Relaxed surfaces of RhPb15S32 (P1)

Miller indices refer to the conventional cell with roughly a = 9.8 Å, b = 10.4 Å, c = 12.2 Å, alpha = 107.1°, beta = 90.0°, gamma = 75.1°. A slab's termination, or an adsorbate's site, needn't be the most stable one. Unless it was free, the lattice is the bulk crystal's, which may come from another functional.

A (101) slab (30 Pb, 2 Rh and 64 S atoms, net moment 0.9 μB), relaxed in r2SCAN with the first 42 atoms held:
96
Lattice="10.42 0 0 4.2176 14.4025 0 0 0 29.4894" pbc="T T F"
S 8.386 0.854 11.509
Pb 2.215 1.563 11.586
S 7.04 12.784 11.692
S 8.451 6.798 12.034
Pb 9.053 3.868 12.201
S 2.932 4.485 12.256
Pb 5.55 6.429 12.333
S 11.58 5.546 12.381
S 6.045 3.269 12.732
Pb 12.299 8.714 12.899
S 11.615 11.585 12.952
S 6.101 9.201 13.286
S 4.343 10.295 13.434
Pb 8.523 10.905 13.469
S 9.161 7.926 13.616
S 10.588 1.943 14.068
Pb 4.983 13.312 14.057
S 9.247 13.92 14.187
S 3.273 0.618 14.34
Pb 7.613 1.283 14.628
S 12.406 12.587 14.59
Pb 4.072 3.646 14.925
S 3.569 6.619 14.861
Pb 11.107 6.377 15.116
S 8.383 4.107 15.238
S 6.661 5.261 15.39
S 1.016 2.951 15.677
Pb 7.159 8.307 15.895
S 6.602 11.282 15.893
S 11.549 9.014 16.176
S 9.744 10.015 16.312
S 4.267 7.641 16.521
Pb 3.683 10.692 16.472
Rh 10.11 4.542 16.747
S 5.571 1.616 16.828
Pb 10.426 12.97 16.852
S 4.257 13.613 17.066
S 8.675 0.255 17.202
Pb 2.492 1.022 17.372
S 7.404 12.318 17.503
S 8.816 6.2 17.749
S 3.172 3.908 17.97
Pb 8.351 12.063 7.158
S 11.114 12.043 7.3
Pb 11.48 9.308 7.587
S 5.873 9.598 7.698
S 8.844 8.611 7.778
S 4.192 10.724 7.793
S 10.075 2.255 8.379
Pb 4.708 13.971 8.463
S 8.785 14.322 8.595
S 2.83 1.039 8.709
S 11.95 13.01 8.939
Pb 7.37 1.851 9.018
Rh 7.586 10.234 9.018
S 2.715 7.022 9.265
Pb 3.596 4.353 9.476
S 7.729 4.658 9.55
S 5.991 5.778 9.583
Pb 9.901 6.735 9.599
S 10.903 3.387 9.908
S 6.223 11.79 10.066
S 10.994 9.498 10.323
S 9.268 10.644 10.525
Pb 3.439 11.077 10.552
S 3.669 8.12 10.749
S 5.241 2.223 11.12
Pb 10.002 13.516 11.158
S 14.362 14.181 11.241
S 11.835 4.979 18.267
S 6.347 2.624 18.452
Pb 6.004 5.615 18.512
S 12.225 11.12 18.761
Pb 12.549 8.023 18.878
S 6.572 8.588 18.974
S 4.836 9.699 19.156
S 9.69 7.177 19.336
S 0.716 1.285 19.643
Pb 9.221 10.748 19.736
S 9.896 13.563 19.789
Pb 8.272 0.905 19.885
Pb 5.735 12.458 19.878
S 3.873 0.134 19.981
S 13.095 12.146 20.328
Pb 4.28 2.894 20.51
S 3.908 6.211 20.505
S 8.703 3.686 20.813
S 7.028 4.848 21.024
Pb 10.989 5.084 21.035
S 1.509 2.449 21.146
Pb 7.51 8.143 21.561
S 11.964 8.506 21.676
S 7.172 10.895 21.651
Pb 3.854 9.955 21.946
S 4.736 7.298 22.049
S 10.29 9.651 22.012

A (101) slab (30 Pb, 2 Rh and 64 S atoms, net moment 1.7 μB), relaxed in r2SCAN with the first 40 atoms held:
96
Lattice="10.42 0 0 4.2176 14.4025 0 0 0 29.2809" pbc="T T F"
S 6.388 2.668 11.572
S 12.096 11.029 11.943
Pb 12.682 8.053 12.037
S 6.572 8.641 12.17
S 4.792 9.709 12.313
Pb 9.04 10.418 12.39
S 9.647 7.236 12.496
S 0.639 1.25 12.837
Pb 5.458 12.723 13.005
Pb 8.157 0.881 13.137
S 9.757 13.34 13.06
S 7.985 14.401 13.185
S 12.87 12.124 13.536
Pb 4.486 3.166 13.703
S 3.803 6.037 13.756
S 8.708 3.653 14.09
S 6.951 4.747 14.238
Pb 11.131 5.357 14.273
S 1.348 2.378 14.42
Pb 7.59 7.765 14.861
S 6.993 10.798 14.872
S 11.854 8.372 14.991
S 10.098 9.473 15.144
S 4.594 7.039 15.394
Pb 4.018 10.138 15.432
S 6.176 1.072 15.665
Pb 10.897 12.501 15.729
Pb 3.295 0.829 15.92
S 4.788 12.961 16.042
S 13.486 14.115 16.194
S 7.841 11.805 16.481
Pb 9.767 2.76 16.699
S 9.21 5.734 16.697
S 3.736 3.467 16.98
S 1.931 4.467 17.116
S 6.874 2.093 17.325
Pb 6.29 5.144 17.276
S 12.396 10.471 17.632
Rh 6.515 13.397 17.551
Pb 2.614 7.422 17.656
S 10.479 1.898 7.253
S 9.134 13.788 7.333
Pb 5.091 13.643 7.419
S 3.26 0.579 7.667
S 12.277 12.556 7.711
Pb 7.689 0.902 7.822
Pb 11.024 6.558 8.018
S 3.346 6.463 8.152
Pb 4.034 3.678 8.329
S 8.341 4.066 8.512
S 6.656 5.221 8.613
S 0.965 2.929 8.813
S 6.364 11.246 9.043
Pb 7.034 8.478 9.355
S 11.368 8.844 9.445
S 9.577 9.887 9.477
Pb 3.294 11.013 9.504
Pb 10.227 12.787 9.631
S 4.101 7.574 9.737
Rh 10.12 4.656 9.796
S 5.509 1.702 9.964
S 4.212 13.698 10.162
S 8.772 0.527 10.335
Pb 2.597 0.953 10.556
S 7.277 12.249 10.619
S 8.816 6.284 10.854
S 3.151 3.933 11.024
S 11.854 5.069 11.254
Pb 6.022 5.587 11.452
S 6.878 8.033 17.916
S 5.115 9.108 18.042
S 10.047 6.687 18.334
Pb 9.429 9.842 18.326
S 1.135 0.723 18.499
S 9.965 12.652 18.76
S 8.264 13.792 19.069
S 13.184 11.522 19.224
S 4.377 5.61 19.493
Pb 8.709 0.271 19.612
Pb 5.227 2.184 19.727
S 9.293 3.232 19.695
S 7.495 4.252 19.833
Pb 11.709 4.747 19.847
S 2.037 1.743 20.025
S 7.466 10.205 20.418
Pb 7.861 7.164 20.504
S 12.402 7.955 20.516
Pb 4.392 9.635 20.71
S 10.692 9.046 20.8
S 5.147 6.791 21.005
S 6.585 0.545 21.34
Pb 11.123 12.054 21.312
S 5.116 12.5 21.524
Pb 7.4 13.834 21.825
S 13.91 13.675 21.941
S 8.337 11.245 21.975

A (1-11) slab (30 Pb, 2 Rh and 64 S atoms, net moment 1.1 μB), relaxed in r2SCAN with the first 39 atoms held:
96
Lattice="13.5472 0 0 6.289 14.365 0 0 0 26.5156" pbc="T T F"
S 1.51 1.854 11.01
Pb 13.613 7.826 11.126
S 17.215 10.249 11.208
S 4.682 0.48 11.427
Pb 8.28 3.013 11.521
S 6.808 8.705 11.652
S 10.841 6.349 11.828
Rh 8.815 7.517 11.757
Pb 9.309 12.35 11.839
S 6.672 0.301 11.988
S 14.042 4.951 12.099
Pb 4.23 7.335 12.297
S 16.173 13.269 12.299
Pb 12.48 2.461 12.371
S 6.781 10.617 12.466
S 2.474 4.748 12.696
S 9.813 9.301 12.874
Pb 13.523 11.809 12.89
S 9.755 0.789 13.142
S 5.687 3.39 13.11
S 11.809 9.107 13.405
S 19.36 13.738 13.469
Pb 3.153 1.819 13.68
S 15.073 7.864 13.843
S 5.547 5.268 13.973
Pb 17.706 11.264 13.96
S 7.769 13.604 14.131
S 8.801 3.813 14.335
Pb 12.332 6.354 14.423
S 10.994 12.2 14.548
S 14.994 9.761 14.689
Pb 7.283 1.28 14.841
S 10.789 3.767 14.904
Pb 8.312 10.593 15.028
S 4.662 8.362 15.104
S 14.15 2.356 15.302
Pb 11.605 1.017 15.361
S 10.876 14.091 15.408
Pb 3.004 5.755 15.505
S 17.2 10.757 7.425
S 11.063 6.702 7.766
S 17.073 12.745 7.999
S 6.707 0.954 8.113
Pb 14.876 9.338 8.056
S 13.017 6.723 8.428
S 6.851 11.414 8.395
Pb 9.388 4.526 8.485
S 2.707 5.409 8.713
Pb 10.618 13.854 8.819
S 6.698 2.878 8.883
Pb 5.382 9.188 9.014
S 8.779 11.374 9.139
S 9.945 1.647 9.258
Pb 13.83 4.197 9.293
Pb 9.478 8.605 9.304
S 16.161 7.309 9.542
S 12.002 9.843 9.457
Pb 14.809 13.625 9.602
S 11.939 1.437 9.783
S 5.85 6.007 10.044
S 7.952 14.358 10.114
S 11.92 11.732 10.313
Pb 18.838 12.989 10.273
Pb 4.384 3.621 10.416
S 7.821 5.754 10.64
S 15.225 10.362 10.611
S 10.847 4.503 10.886
S 6.639 8.21 15.709
S 9.852 6.725 15.946
S 14.124 12.844 15.945
S 13.966 4.189 16.233
Pb 7.115 5.084 16.446
Pb 12.141 9.987 16.371
S 3.626 2.824 16.555
S 16.085 12.618 16.599
S 9.716 8.6 16.828
S 5.562 11.289 16.827
Pb 1.642 0.008 17.078
S 5.622 2.678 17.114
S 12.977 7.283 17.219
Pb 16.516 9.378 17.281
S 8.858 1.272 17.482
Pb 11.127 4.647 17.585
Rh 10.838 0.009 17.707
S 14.959 7.058 17.771
Pb 12.325 14.021 17.81
S 8.908 11.751 17.867
S 19.085 13.07 17.917
S 4.64 5.836 18.076
S 8.809 3.205 18.229
Pb 6.967 9.274 18.224
S 10.903 11.635 18.408
Pb 2.082 4.207 18.515
S 11.885 1.772 18.688
S 4.606 7.748 18.875
S 13.866 1.64 19.13

A (011) slab (30 Pb, 2 Rh and 64 S atoms, net moment 2.3 μB), relaxed in r2SCAN with the first 35 atoms held:
96
Lattice="9.8039 0 0 2.7672 18.0474 0 0 0 27.1998" pbc="T T F"
S 10.684 6.108 11.222
S 6.574 7.911 11.4
S 8.73 0.962 11.674
S 9.696 2.781 11.971
Pb 9.139 9.153 11.963
Pb 11.435 12.85 12.049
S 4.664 13.738 12.111
S 10.462 15.646 12.329
S 2.74 8.556 12.409
Pb 3.679 16.571 12.464
S 3.62 10.427 12.618
Pb 2.759 2.421 12.806
S 5.771 3.435 12.923
S 1.759 5.434 12.977
Pb 4.604 6.318 13.099
S 6.552 16.369 13.181
S 4.744 0.13 13.5
Pb 6.404 10.291 13.7
S 9.569 11.314 13.853
S 5.527 13.05 13.868
S 7.65 6.031 14.098
Pb 8.23 14.223 14.168
S 8.591 7.837 14.461
Pb 10.509 17.906 14.469
S 0.892 0.751 14.618
S 6.655 2.731 14.664
Pb 9.518 3.76 14.853
S 11.573 13.851 14.965
S 2.761 15.666 15.161
Pb 1.745 7.587 15.313
S 4.638 8.6 15.354
S 10.472 10.513 15.535
S 2.68 3.423 15.684
Pb 3.644 11.647 15.702
S 3.651 5.243 15.939
S 2.866 4.961 7.002
Pb 4.038 2.446 7.32
S 6.54 3.703 7.387
Pb 5.148 6.158 7.749
S 7.625 16.42 7.653
S 5.857 0.126 8.041
S 6.604 13.147 8.145
Pb 7.721 10.508 8.218
S 10.438 11.197 8.266
Pb 9.282 14.048 8.537
S 8.813 6.254 8.57
S 9.789 8.014 8.743
S 1.741 1.086 8.901
S 7.513 2.956 9.05
Pb 1.164 4.159 8.993
Pb 11.588 18.037 9.017
S 2.606 13.877 9.341
S 3.518 15.715 9.56
S 5.807 8.72 9.66
S 1.681 10.527 9.904
Pb 4.702 11.86 9.904
Pb 6.394 15.504 9.978
S 3.801 3.458 10.082
S 4.759 5.272 10.288
Rh 1.372 8.284 10.527
S 2.7 0.323 10.571
S 9.687 16.39 10.561
Pb 5.743 1.115 10.832
S 7.587 11.349 10.897
Pb 7.742 5.057 11.119
S 8.577 13.135 11.158
S 8.728 16.292 16.23
S 1.83 0.066 16.316
S 6.519 11.198 16.497
Pb 4.827 1.047 16.702
S 7.507 12.994 16.721
Rh 4.103 15.973 17.005
S 9.787 5.854 17.099
S 5.569 7.913 17.072
S 7.813 0.804 17.241
Pb 6.685 4.685 17.248
S 8.747 2.62 17.561
Pb 8.728 8.639 17.679
S 3.702 13.787 17.696
Pb 10.253 12.27 17.752
S 9.673 15.446 17.868
S 1.845 8.53 18.087
Pb 1.987 2.564 18.308
S 2.719 10.376 18.343
S 4.713 3.252 18.65
Pb 3.734 6.05 18.682
S 5.597 16.183 18.704
Pb 11.849 16.887 18.652
S 0.963 5.158 18.777
Pb 5.74 10.049 19.055
S 6.485 17.955 19.053
S 4.652 13.058 19.368
Pb 7.328 13.69 19.374
S 8.453 11.014 19.468
S 6.539 5.918 19.802
S 7.423 7.752 19.974

A (10-1) slab (30 Pb, 2 Rh and 64 S atoms, net moment 0.6 μB), relaxed in r2SCAN with the first 36 atoms held:
96
Lattice="10.42 0 0 -0.9875 15.6554 0 0 0 28.3047" pbc="T T F"
S 2.385 12.371 11.45
S 9.64 1.283 11.575
Pb 7.667 3.506 11.67
S 0.126 9.759 11.895
S 6.767 6.537 12.057
Pb -0.535 12.813 12.149
S 7.879 15.15 12.309
S 4.611 4.093 12.508
S 5.526 12.513 12.776
S 1.883 9.383 12.933
Pb 4.822 15.457 13.001
S 3.763 2.308 13.153
Pb 8.081 8.902 13.328
S 9.983 6.714 13.364
S 7.331 12.169 13.726
S 0.574 15.233 13.677
Pb 0.788 2.716 13.917
S 9.166 4.937 14.056
S 4.943 9.436 14.249
Pb 2.942 11.745 14.358
S 6.868 2.294 14.506
S 2.354 14.867 14.691
Pb 6.087 5.343 14.751
S 4.234 7.652 15.017
S 0.049 12.215 15.141
Pb 8.464 14.612 15.237
Pb 1.332 7.866 15.441
S 8.624 1.912 15.55
S 1.85 5.015 15.466
S -0.649 10.378 15.789
Pb 4.36 1.657 16.116
Pb 6.89 10.576 16.08
S 5.43 14.888 16.133
S 7.362 7.727 16.314
S 3.634 4.662 16.458
S 4.598 13.111 16.809
S 2.098 3.169 7.248
S 3.113 11.749 7.635
Pb 0.572 5.54 7.688
S 9.746 8.495 7.829
Pb 7.118 8.544 7.975
S 1.483 1.388 8.087
Pb 2.386 14.398 8.079
S 8.077 5.856 8.232
S 8.635 14.373 8.413
S 4.89 11.297 8.596
Pb 4.378 4.337 8.702
Pb 9.201 1.426 8.755
S 7.217 4.076 8.845
S 2.825 8.517 9.027
Pb 0.753 10.524 9.069
S 4.681 1.62 9.306
S -0.022 13.938 9.411
S 1.991 6.809 9.844
S 8.152 11.334 9.925
Pb 6.243 13.364 10.007
S -0.066 4.277 10.127
S 6.401 1.176 10.38
Pb 9.505 7.171 10.482
S 7.296 9.555 10.56
S 3.195 14.124 10.708
Pb 2.322 0.993 10.857
S 5.107 6.939 10.884
Rh 3.384 5.384 11.048
Pb 4.26 9.819 11.123
S 1.659 3.865 11.2
S 1.421 2.028 16.878
S 2.426 10.571 17.171
Pb 9.914 4.375 17.293
S 9.051 7.342 17.431
S 0.673 0.221 17.546
Pb 1.798 13.452 17.612
S 6.901 4.64 17.708
Pb 4.824 7.204 17.882
S 7.638 13.295 18.017
Rh 5.894 11.778 18.214
S 4.144 10.189 18.264
Pb 7.697 0.706 18.443
S 5.975 2.917 18.38
S 1.875 7.593 18.626
Pb -0.358 10.072 18.693
S 3.836 0.286 18.886
S 9.371 12.859 19.021
Pb 3.148 3.903 19.346
S 1.123 5.813 19.37
S 7.169 10.451 19.63
S 9.299 2.965 19.747
S 4.51 15.445 19.965
S 6.297 8.639 20.074
Pb 7.328 5.825 20.175
Pb 0.363 15.541 20.197
S 2.241 12.828 20.318
S 4.683 5.882 20.506
S 0.658 2.564 20.688
Pb 3.322 8.932 20.656
S 1.379 11.049 20.813

A (010) slab (30 Pb, 2 Rh and 64 S atoms), relaxed in r2SCAN with the first 51 atoms held:
96
Lattice="9.8039 0 0 -0.0042 12.2421 0 0 0 33.651" pbc="T T F"
Pb 7.605 0.005 11.959
Pb 7.738 6.081 12.039
Pb 2.755 9.135 11.988
S 0.88 0.859 12.598
S 5.788 3.889 12.65
S 0.888 6.758 12.638
S 5.767 9.933 12.624
Rh 1.381 3.064 13.157
S 6.574 2.293 13.706
S 6.651 8.413 13.727
S 1.755 11.6 13.73
S 1.799 5.274 13.774
Pb 4.604 0.042 14.302
Pb 4.606 6.043 14.321
Pb 9.514 9.185 14.432
Pb 9.139 3.048 14.841
S 2.74 2.305 14.903
S 7.6 5.497 15.018
S 2.676 8.459 14.959
S 7.646 11.511 14.997
S 3.62 3.782 16.072
S 3.647 9.867 16.14
S 8.574 6.863 16.229
S 8.591 0.608 16.262
Pb 6.578 9.236 16.777
Pb 6.404 3.093 16.917
Pb 1.631 6.137 16.874
Pb 1.741 12.186 16.851
S 4.638 0.782 17.423
S 4.664 6.857 17.398
S 9.633 9.919 17.492
S 9.569 3.879 17.589
S 5.527 5.343 18.522
S 5.555 11.508 18.503
S 0.668 2.308 18.591
S 0.658 8.359 18.594
Pb 3.679 9.073 19.198
Pb 3.644 3.181 19.334
Pb 8.548 12.201 19.262
Pb 8.23 6.178 19.399
S 6.552 8.521 19.699
S 6.581 2.339 19.791
S 1.693 11.559 19.821
S 1.769 5.44 19.877
S 7.511 9.885 20.929
S 2.663 0.702 21.037
S 7.552 3.739 20.976
S 2.761 6.876 21.006
Pb 0.572 3.066 21.526
Pb 0.705 9.142 21.606
Pb 5.526 12.196 21.555
Pb 3.922 0.147 7.596
Pb 3.944 6.373 7.641
S 2.141 3.899 7.787
S 2.061 10.076 7.873
S 6.586 0.819 8.068
S 6.658 6.843 8.053
S 2.771 2.323 8.971
S 2.69 8.496 9.026
S 7.557 5.312 9.114
S 7.608 11.589 9.078
Pb 0.828 5.785 9.628
Pb 0.854 0.082 9.761
Pb 6.092 9.166 9.753
Pb 5.714 3.056 9.887
S 3.761 5.506 10.195
S 3.755 11.645 10.233
S 8.704 8.464 10.332
S 8.744 2.361 10.359
S 4.718 6.869 11.431
S 4.776 0.726 11.465
S 9.742 3.789 11.474
S 9.643 9.906 11.491
S 8.515 0.755 22.233
S 3.555 3.972 22.195
S 3.636 9.855 22.152
S 8.692 6.879 22.297
Rh 3.99 6.16 22.808
S 4.559 2.51 23.274
S 4.532 8.386 23.315
S 9.388 11.416 23.254
S 9.546 5.317 23.358
Pb 7.531 2.908 23.848
Pb 7.499 8.888 23.858
Pb 2.198 12.191 23.917
S 5.553 5.469 24.356
S 0.672 2.264 24.478
S 0.668 8.651 24.484
S 5.439 11.563 24.453
Pb 2.031 6.156 24.72
S 6.131 0.806 25.72
S 6.201 6.916 25.674
S 1.76 3.396 25.821
S 1.749 9.855 25.778
Pb 4.48 3.162 25.919
Pb 4.443 9.346 25.942
